Relaxed structures: P2/c ScNbO4(010) on R-3c Al2O3(01-12)

1 cell of ScNbO4(010) on 1 of Al2O3(01-12), with [100] along [2-1-10]; the film is strained by +0.9% and −1.8% in the plane and +0.8% along its normal. The learned potential PET-MAD placed the film on the substrate, for up to three pairs of terminations. DFT then relaxed up to 6 Å on each side of the interface, with the rest of the substrate held and the rest of the film rigid, and the same atoms of each slab alone.

The interface (20 Al, 8 Nb, 62 O and 8 Sc atoms), relaxed in r2SCAN+rVV10:
98
Lattice="4.7491 0 0 0 5.1145 0 0 0 53.76" pbc="T T F"
O 3.141 1.017 7.375
O 3.983 3.575 7.377
Al 4.614 0.123 7.784
Al 2.51 2.68 7.784
O 0.93 1.597 8.29
O 1.445 4.154 8.29
Al 2.357 0.474 9.065
Al 0.019 3.032 9.066
O 3.11 2.291 9.514
O 4.014 4.849 9.515
O 1.638 0.562 10.791
O 0.736 3.118 10.792
Al 2.376 2.348 11.177
Al 4.748 4.905 11.178
O 3.829 1.233 11.885
O 3.295 3.791 11.885
Al 2.375 0.119 12.593
Al 0 2.676 12.593
O 1.647 1.909 12.948
O 0.727 4.466 12.948
O 3.102 0.206 14.293
O 4.022 2.763 14.293
Al 2.375 1.996 14.649
Al 0 4.553 14.649
O 0.92 0.881 15.357
O 1.454 3.438 15.357
Al 0 2.323 16.065
Al 2.375 4.881 16.065
O 3.102 1.556 16.42
O 4.022 4.114 16.42
O 0.727 2.411 17.765
O 1.647 4.968 17.765
Al 2.375 1.643 18.121
Al 0 4.201 18.121
O 3.829 0.53 18.822
O 3.295 3.085 18.827
Al 4.748 1.97 19.546
Al 2.373 4.528 19.526
O 1.644 1.2 19.902
O 0.729 3.762 19.907
O 4.023 2.035 21.239
O 3.1 4.61 21.21
Al 2.383 1.257 21.61
Al 0.004 3.876 21.613
O 1.477 2.694 22.329
O 0.958 0.17 22.374
Al 4.729 1.709 23.018
Al 2.415 4.126 22.96
O 4.063 3.438 23.307
O 3.165 0.769 23.4
O 0.38 1.52 24.844
O 2.123 3.777 24.813
Sc 3.693 0.025 25.242
Nb 1.323 2.618 26.041
O 2.473 1.074 26.501
O 0.167 4.134 26.555
O 0.282 1.64 27.648
O 2.385 3.584 27.635
Nb 1.328 0.056 28.108
Sc 3.71 2.624 28.876
O 2.574 0.875 29.258
O 0.101 4.363 29.281
O 0.085 1.814 30.555
O 2.578 3.432 30.561
Sc 3.703 0.067 30.921
Nb 1.327 2.623 31.712
O 2.379 1.022 32.159
O 0.283 4.228 32.159
O 0.28 1.669 33.356
O 2.377 3.579 33.36
Nb 1.327 0.066 33.806
Sc 3.701 2.623 34.598
O 2.576 0.875 34.959
O 0.084 4.371 34.961
O 0.085 1.814 36.275
O 2.578 3.432 36.281
Sc 3.703 0.067 36.641
Nb 1.327 2.623 37.432
O 2.379 1.022 37.879
O 0.283 4.228 37.879
O 0.28 1.669 39.076
O 2.377 3.579 39.08
Nb 1.327 0.066 39.525
Sc 3.701 2.623 40.318
O 2.576 0.875 40.679
O 0.084 4.371 40.68
O 0.084 1.803 41.968
O 2.576 3.443 41.972
Sc 3.703 0.067 42.369
Nb 1.328 2.623 43.102
O 2.387 1.059 43.596
O 0.27 4.192 43.596
O 0.243 1.621 44.754
O 2.406 3.623 44.76
Nb 1.321 0.063 45.312
Sc 3.697 2.617 45.807
O 2.455 1.062 46.39
O 0.185 4.182 46.388

The strained slab of P2/c ScNbO4(010) alone (8 Nb, 32 O and 8 Sc atoms), relaxed in r2SCAN+rVV10:
48
Lattice="4.7491 0 0 0 5.1145 0 0 0 34.56" pbc="T T F"
O 0.138 1.658 6.508
O 2.413 3.636 6.508
Sc 3.65 0.089 7.071
Nb 1.276 2.646 7.585
O 2.361 1.084 8.134
O 0.193 4.21 8.135
O 0.221 1.664 9.305
O 2.333 3.631 9.304
Nb 1.277 0.09 9.785
Sc 3.651 2.647 10.529
O 2.525 0.907 10.921
O 0.031 4.385 10.922
O 0.034 1.836 12.216
O 2.526 3.454 12.222
Sc 3.651 0.089 12.582
Nb 1.276 2.645 13.373
O 2.327 1.044 13.82
O 0.231 4.25 13.82
O 0.228 1.691 15.018
O 2.325 3.601 15.021
Nb 1.275 0.088 15.467
Sc 3.649 2.645 16.259
O 2.524 0.898 16.62
O 0.032 4.394 16.622
O 0.034 1.836 17.936
O 2.526 3.454 17.942
Sc 3.651 0.089 18.302
Nb 1.276 2.645 19.093
O 2.327 1.044 19.54
O 0.231 4.25 19.54
O 0.228 1.691 20.737
O 2.325 3.601 20.741
Nb 1.275 0.088 21.186
Sc 3.649 2.645 21.979
O 2.524 0.898 22.34
O 0.032 4.394 22.341
O 0.032 1.825 23.63
O 2.525 3.466 23.634
Sc 3.651 0.09 24.03
Nb 1.276 2.645 24.764
O 2.335 1.081 25.257
O 0.218 4.215 25.257
O 0.191 1.643 26.415
O 2.354 3.645 26.421
Nb 1.269 0.085 26.973
Sc 3.645 2.639 27.468
O 0.133 4.205 28.049
O 2.403 1.085 28.051
